Relaxed structures from a DFT study of Pt(CH2CHCH2)(CH2CCH2) adsorbed on Pt(111)

They can include metastable forms and reference structures, such as a clean host or a free molecule. Learned potentials proposed many of the starting structures, and made any amorphous part.

A slab (C6H9Pt77), relaxed in rev-vdW-DF2 with the first 38 atoms held:
92
Lattice="12.1874 0 0 -6.0937 10.5546 0 0 0 25" pbc="T T F"
Pt 0 0 6
Pt 4.811 0.555 6
Pt 9.622 1.111 6
Pt 2.245 1.667 6
Pt 7.056 2.222 6
Pt -0.321 2.777 6
Pt 4.49 3.333 6
Pt 9.301 3.889 6
Pt 1.924 4.444 6
Pt 6.735 5 6
Pt -0.641 5.555 6
Pt 4.169 6.111 6
Pt -3.207 6.666 6
Pt 1.604 7.222 6
Pt 6.414 7.777 6
Pt -0.962 8.333 6
Pt 3.849 8.888 6
Pt -3.528 9.444 6
Pt 1.283 9.999 6
Pt 3.207 0.37 8.283
Pt 8.018 0.926 8.283
Pt 0.641 1.481 8.283
Pt 5.452 2.037 8.283
Pt 10.263 2.592 8.283
Pt 2.886 3.148 8.283
Pt 7.697 3.703 8.283
Pt 0.321 4.259 8.283
Pt 5.132 4.814 8.283
Pt -2.245 5.37 8.283
Pt 2.566 5.925 8.283
Pt 7.377 6.481 8.283
Pt 0 7.036 8.283
Pt 4.811 7.592 8.283
Pt -2.566 8.147 8.283
Pt 2.245 8.703 8.283
Pt -5.132 9.258 8.283
Pt -0.321 9.814 8.283
Pt 4.49 10.369 8.283
Pt 1.598 0.19 10.531
Pt 1.284 2.962 10.527
Pt -1.293 4.078 10.533
Pt 0.959 5.743 10.528
Pt -1.621 6.849 10.536
Pt 3.206 7.413 10.521
Pt -4.179 7.958 10.542
Pt 0.635 8.525 10.529
Pt 5.448 9.067 10.532
Pt -1.932 9.637 10.534
Pt 6.416 0.755 10.554
Pt 11.202 1.295 10.572
Pt 3.859 1.876 10.567
Pt 8.667 2.391 10.567
Pt 6.101 3.518 10.575
Pt 3.538 4.625 10.554
Pt 8.307 5.169 10.598
Pt 5.785 6.269 10.596
Pt 2.89 10.202 10.571
Pt 0.001 0.012 12.827
Pt 4.792 0.545 12.831
Pt 2.235 1.665 12.829
Pt 7.062 2.163 12.84
Pt -0.273 2.779 12.823
Pt 9.423 3.851 12.798
Pt 1.906 4.466 12.823
Pt -0.633 5.58 12.829
Pt 4.086 6.179 12.815
Pt -3.213 6.68 12.835
Pt 1.573 7.243 12.828
Pt 6.399 7.836 12.843
Pt -0.977 8.336 12.828
Pt 3.84 8.901 12.835
Pt -3.531 9.45 12.834
Pt 1.267 9.975 12.838
Pt 4.449 3.325 12.937
Pt 9.625 1.086 13.043
Pt 6.633 5.077 13.007
C 4.833 3.759 14.93
C 6.024 4.642 14.907
Pt 7.978 3.786 14.958
C 9.603 1.104 15.139
H 10.545 0.582 15.376
H 5.013 2.794 15.428
H 3.952 4.264 15.356
H 8.739 0.504 15.455
H -1.658 3.028 15.603
C 9.594 2.467 15.711
H 7.228 6.147 15.931
C 6.665 5.215 16.018
C 8.695 2.889 16.734
H 6.318 4.947 17.022
H 7.952 2.182 17.119
H 9.02 3.654 17.443

A slab (C6H9Pt77), relaxed in rev-vdW-DF2 with the first 38 atoms held:
92
Lattice="12.1874 0 0 -6.0937 10.5546 0 0 0 25" pbc="T T F"
Pt 0 0 6
Pt 4.811 0.555 6
Pt 9.622 1.111 6
Pt 2.245 1.667 6
Pt 7.056 2.222 6
Pt -0.321 2.777 6
Pt 4.49 3.333 6
Pt 9.301 3.889 6
Pt 1.924 4.444 6
Pt 6.735 5 6
Pt -0.641 5.555 6
Pt 4.169 6.111 6
Pt -3.207 6.666 6
Pt 1.604 7.222 6
Pt 6.414 7.777 6
Pt -0.962 8.333 6
Pt 3.849 8.888 6
Pt -3.528 9.444 6
Pt 1.283 9.999 6
Pt 3.207 0.37 8.283
Pt 8.018 0.926 8.283
Pt 0.641 1.481 8.283
Pt 5.452 2.037 8.283
Pt 10.263 2.592 8.283
Pt 2.886 3.148 8.283
Pt 7.697 3.703 8.283
Pt 0.321 4.259 8.283
Pt 5.132 4.814 8.283
Pt -2.245 5.37 8.283
Pt 2.566 5.925 8.283
Pt 7.377 6.481 8.283
Pt 0 7.036 8.283
Pt 4.811 7.592 8.283
Pt -2.566 8.147 8.283
Pt 2.245 8.703 8.283
Pt -5.132 9.258 8.283
Pt -0.321 9.814 8.283
Pt 4.49 10.369 8.283
Pt 1.597 0.172 10.547
Pt 8.653 2.399 10.531
Pt 8.349 5.166 10.534
Pt 5.775 6.303 10.539
Pt -1.593 6.83 10.528
Pt 3.217 7.408 10.539
Pt -4.162 7.947 10.53
Pt 0.643 8.505 10.535
Pt 2.882 10.18 10.533
Pt 6.397 0.731 10.577
Pt 11.233 1.291 10.571
Pt 3.873 1.839 10.554
Pt 1.275 2.958 10.558
Pt 6.082 3.517 10.557
Pt -1.262 4.03 10.594
Pt 3.531 4.621 10.551
Pt 0.974 5.723 10.553
Pt 5.469 9.106 10.592
Pt -1.915 9.636 10.568
Pt 2.259 1.544 12.729
Pt 9.59 1.1 12.812
Pt 7.068 2.228 12.831
Pt 9.296 3.89 12.845
Pt 6.75 5.004 12.835
Pt -0.64 5.564 12.839
Pt 4.186 6.13 12.839
Pt -3.199 6.649 12.83
Pt 1.608 7.225 12.836
Pt 6.42 7.765 12.842
Pt -0.951 8.309 12.828
Pt 3.847 8.884 12.839
Pt -3.516 9.373 12.822
Pt 1.282 9.985 12.831
Pt 4.53 3.347 12.878
Pt 1.929 4.465 12.854
Pt 4.832 0.536 13.031
Pt -0.335 2.794 13.01
Pt 6.071 10.538 13.02
C 0.234 2.24 14.808
Pt 2.795 2.985 14.86
C 0.057 0.779 14.956
C 4.766 0.547 15.128
H 5.776 0.192 15.392
H 11.259 0.556 15.397
H -2.082 10.352 15.41
H 0.861 0.278 15.518
C 4.503 1.868 15.745
H 5.345 2.568 15.743
H 0.565 4.173 15.704
C 0.782 3.104 15.787
C 3.454 2.09 16.677
H 0.821 2.714 16.811
H 2.812 1.253 16.968
H 3.564 2.879 17.428

A slab (C6H9Pt77), relaxed in rev-vdW-DF2 with the first 38 atoms held:
92
Lattice="12.1874 0 0 -6.0937 10.5546 0 0 0 25" pbc="T T F"
Pt 0 0 6
Pt 4.811 0.555 6
Pt 9.622 1.111 6
Pt 2.245 1.667 6
Pt 7.056 2.222 6
Pt -0.321 2.777 6
Pt 4.49 3.333 6
Pt 9.301 3.889 6
Pt 1.924 4.444 6
Pt 6.735 5 6
Pt -0.641 5.555 6
Pt 4.169 6.111 6
Pt -3.207 6.666 6
Pt 1.604 7.222 6
Pt 6.414 7.777 6
Pt -0.962 8.333 6
Pt 3.849 8.888 6
Pt -3.528 9.444 6
Pt 1.283 9.999 6
Pt 3.207 0.37 8.283
Pt 8.018 0.926 8.283
Pt 0.641 1.481 8.283
Pt 5.452 2.037 8.283
Pt 10.263 2.592 8.283
Pt 2.886 3.148 8.283
Pt 7.697 3.703 8.283
Pt 0.321 4.259 8.283
Pt 5.132 4.814 8.283
Pt -2.245 5.37 8.283
Pt 2.566 5.925 8.283
Pt 7.377 6.481 8.283
Pt 0 7.036 8.283
Pt 4.811 7.592 8.283
Pt -2.566 8.147 8.283
Pt 2.245 8.703 8.283
Pt -5.132 9.258 8.283
Pt -0.321 9.814 8.283
Pt 4.49 10.369 8.283
Pt 1.595 0.177 10.537
Pt 11.215 1.295 10.529
Pt 3.834 1.84 10.515
Pt 1.291 2.964 10.532
Pt -1.271 4.074 10.524
Pt 8.353 5.197 10.511
Pt 0.976 5.746 10.53
Pt -1.589 6.861 10.528
Pt 0.657 8.532 10.527
Pt -1.923 9.628 10.527
Pt 2.883 10.188 10.518
Pt 6.418 0.771 10.58
Pt 8.629 2.418 10.581
Pt 6.097 3.5 10.593
Pt 3.555 4.652 10.598
Pt 5.749 6.297 10.602
Pt 3.231 7.383 10.592
Pt -4.192 7.955 10.576
Pt 5.463 9.055 10.568
Pt 6.936 5.03 12.73
Pt 0 0.019 12.835
Pt 4.807 0.535 12.834
Pt 9.626 1.144 12.821
Pt 2.208 1.648 12.834
Pt -0.315 2.78 12.83
Pt 4.415 3.217 12.795
Pt 9.389 3.902 12.829
Pt 1.893 4.445 12.822
Pt -0.609 5.572 12.834
Pt -3.123 6.7 12.834
Pt 1.562 7.26 12.813
Pt -0.953 8.365 12.83
Pt 3.827 8.977 12.796
Pt -3.512 9.455 12.835
Pt 1.282 10.028 12.834
Pt 6.45 7.811 12.987
Pt 7.067 2.239 13.131
Pt 4.129 6.177 13.12
Pt 5.484 4.482 14.805
C 6.131 7.475 15.045
C 5.086 6.435 15.081
C 7.353 2.13 15.236
C 3.695 6.735 15.189
H 3.391 7.783 15.315
H 7.332 1.044 15.403
H 8.357 2.547 15.39
H 7.103 7.154 15.438
H 5.803 8.429 15.487
H 2.993 5.995 15.579
C 6.314 2.831 15.998
H 5.435 2.237 16.276
C 6.502 4.1 16.629
H 7.497 4.557 16.616
H 5.876 4.366 17.484

A slab (C6H9Pt77), relaxed in rev-vdW-DF2 with the first 38 atoms held:
92
Lattice="12.1874 0 0 -6.0937 10.5546 0 0 0 25" pbc="T T F"
Pt 0 0 6
Pt 4.811 0.555 6
Pt 9.622 1.111 6
Pt 2.245 1.667 6
Pt 7.056 2.222 6
Pt -0.321 2.777 6
Pt 4.49 3.333 6
Pt 9.301 3.889 6
Pt 1.924 4.444 6
Pt 6.735 5 6
Pt -0.641 5.555 6
Pt 4.169 6.111 6
Pt -3.207 6.666 6
Pt 1.604 7.222 6
Pt 6.414 7.777 6
Pt -0.962 8.333 6
Pt 3.849 8.888 6
Pt -3.528 9.444 6
Pt 1.283 9.999 6
Pt 3.207 0.37 8.283
Pt 8.018 0.926 8.283
Pt 0.641 1.481 8.283
Pt 5.452 2.037 8.283
Pt 10.263 2.592 8.283
Pt 2.886 3.148 8.283
Pt 7.697 3.703 8.283
Pt 0.321 4.259 8.283
Pt 5.132 4.814 8.283
Pt -2.245 5.37 8.283
Pt 2.566 5.925 8.283
Pt 7.377 6.481 8.283
Pt 0 7.036 8.283
Pt 4.811 7.592 8.283
Pt -2.566 8.147 8.283
Pt 2.245 8.703 8.283
Pt -5.132 9.258 8.283
Pt -0.321 9.814 8.283
Pt 4.49 10.369 8.283
Pt 3.857 1.823 10.534
Pt 8.643 2.413 10.514
Pt 1.298 2.943 10.534
Pt -1.272 4.052 10.533
Pt 3.549 4.598 10.537
Pt 8.337 5.177 10.531
Pt 0.976 5.726 10.526
Pt 5.78 6.27 10.535
Pt -1.591 6.838 10.532
Pt 3.233 7.392 10.544
Pt -4.169 7.946 10.537
Pt -1.921 9.616 10.531
Pt 1.584 0.158 10.597
Pt 6.439 0.721 10.6
Pt 11.263 1.264 10.56
Pt 6.113 3.465 10.591
Pt 0.662 8.53 10.587
Pt 5.468 9.083 10.591
Pt 2.875 10.161 10.56
Pt 9.623 1.198 12.662
Pt 4.793 0.522 12.827
Pt 2.273 1.649 12.829
Pt -0.277 2.763 12.832
Pt 9.326 3.909 12.81
Pt 1.945 4.398 12.834
Pt 6.752 4.961 12.845
Pt -0.617 5.525 12.832
Pt 4.193 6.036 12.839
Pt -3.198 6.627 12.834
Pt 1.615 7.131 12.822
Pt 6.437 7.713 12.833
Pt -0.975 8.27 12.827
Pt 3.856 8.773 12.822
Pt -3.488 9.39 12.83
Pt 4.514 3.288 12.852
Pt 7.076 2.182 13.031
Pt 1.251 9.9 13.023
Pt -6.015 10.489 13.161
Pt 10.049 0.014 14.858
C 8.062 0.307 15.031
C 7.476 1.67 15.045
H -4.651 9.717 15.236
C 1.108 9.727 15.158
C -5.544 10.357 15.299
H 8.158 2.451 15.402
H 6.497 1.71 15.549
H 1.525 8.764 15.462
H 0.069 9.898 15.47
H 0.794 0.836 15.574
H 5.501 8.668 16.1
C 5.557 9.761 16.077
C 4.664 10.526 16.881
H 11.018 1.001 17.148
H 4.004 10.011 17.58

A slab (C6H9Pt77), relaxed in rev-vdW-DF2 with the first 38 atoms held:
92
Lattice="12.1874 0 0 -6.0937 10.5546 0 0 0 25" pbc="T T F"
Pt 0 0 6
Pt 4.811 0.555 6
Pt 9.622 1.111 6
Pt 2.245 1.667 6
Pt 7.056 2.222 6
Pt -0.321 2.777 6
Pt 4.49 3.333 6
Pt 9.301 3.889 6
Pt 1.924 4.444 6
Pt 6.735 5 6
Pt -0.641 5.555 6
Pt 4.169 6.111 6
Pt -3.207 6.666 6
Pt 1.604 7.222 6
Pt 6.414 7.777 6
Pt -0.962 8.333 6
Pt 3.849 8.888 6
Pt -3.528 9.444 6
Pt 1.283 9.999 6
Pt 3.207 0.37 8.283
Pt 8.018 0.926 8.283
Pt 0.641 1.481 8.283
Pt 5.452 2.037 8.283
Pt 10.263 2.592 8.283
Pt 2.886 3.148 8.283
Pt 7.697 3.703 8.283
Pt 0.321 4.259 8.283
Pt 5.132 4.814 8.283
Pt -2.245 5.37 8.283
Pt 2.566 5.925 8.283
Pt 7.377 6.481 8.283
Pt 0 7.036 8.283
Pt 4.811 7.592 8.283
Pt -2.566 8.147 8.283
Pt 2.245 8.703 8.283
Pt -5.132 9.258 8.283
Pt -0.321 9.814 8.283
Pt 4.49 10.369 8.283
Pt 1.608 0.193 10.531
Pt 6.409 0.714 10.518
Pt 11.232 1.313 10.539
Pt 6.094 3.517 10.529
Pt 8.354 5.179 10.545
Pt 5.776 6.286 10.533
Pt 3.202 7.399 10.542
Pt 0.631 8.484 10.537
Pt 5.447 9.087 10.517
Pt -1.925 9.609 10.537
Pt 2.88 10.187 10.531
Pt 3.854 1.859 10.556
Pt 8.673 2.419 10.554
Pt 1.281 2.994 10.585
Pt -1.316 4.071 10.613
Pt 3.511 4.625 10.582
Pt 0.958 5.711 10.588
Pt -1.635 6.825 10.605
Pt -4.155 7.946 10.551
Pt 0 0.03 12.835
Pt 4.805 0.507 12.835
Pt 9.625 1.087 12.834
Pt 2.237 1.658 12.834
Pt 7.048 2.128 12.765
Pt 4.492 3.258 12.846
Pt 6.83 4.991 12.759
Pt 4.142 6.186 12.818
Pt 6.388 7.857 12.768
Pt 3.84 8.918 12.833
Pt -3.53 9.464 12.829
Pt 1.284 9.968 12.834
Pt -0.308 2.778 12.863
Pt -0.622 5.547 12.869
Pt 1.593 7.227 12.851
Pt -0.957 8.317 12.853
Pt 9.325 3.827 13.045
Pt -3.216 6.72 13.028
Pt 1.984 4.444 13.095
C 7.495 5.073 14.749
Pt 5.314 4.847 14.855
C 8.405 3.936 14.982
C 8.106 6.397 14.964
H 7.926 2.968 15.172
C 2.219 4.333 15.195
H 7.409 7.224 15.153
H 2.234 3.257 15.416
H 1.258 4.785 15.496
H 9.231 4.139 15.681
H -3.227 6.406 15.66
C 3.34 5.052 15.847
H 3.205 6.135 15.949
C 4.304 4.42 16.682
H 4.25 3.339 16.844
H 4.767 4.996 17.488
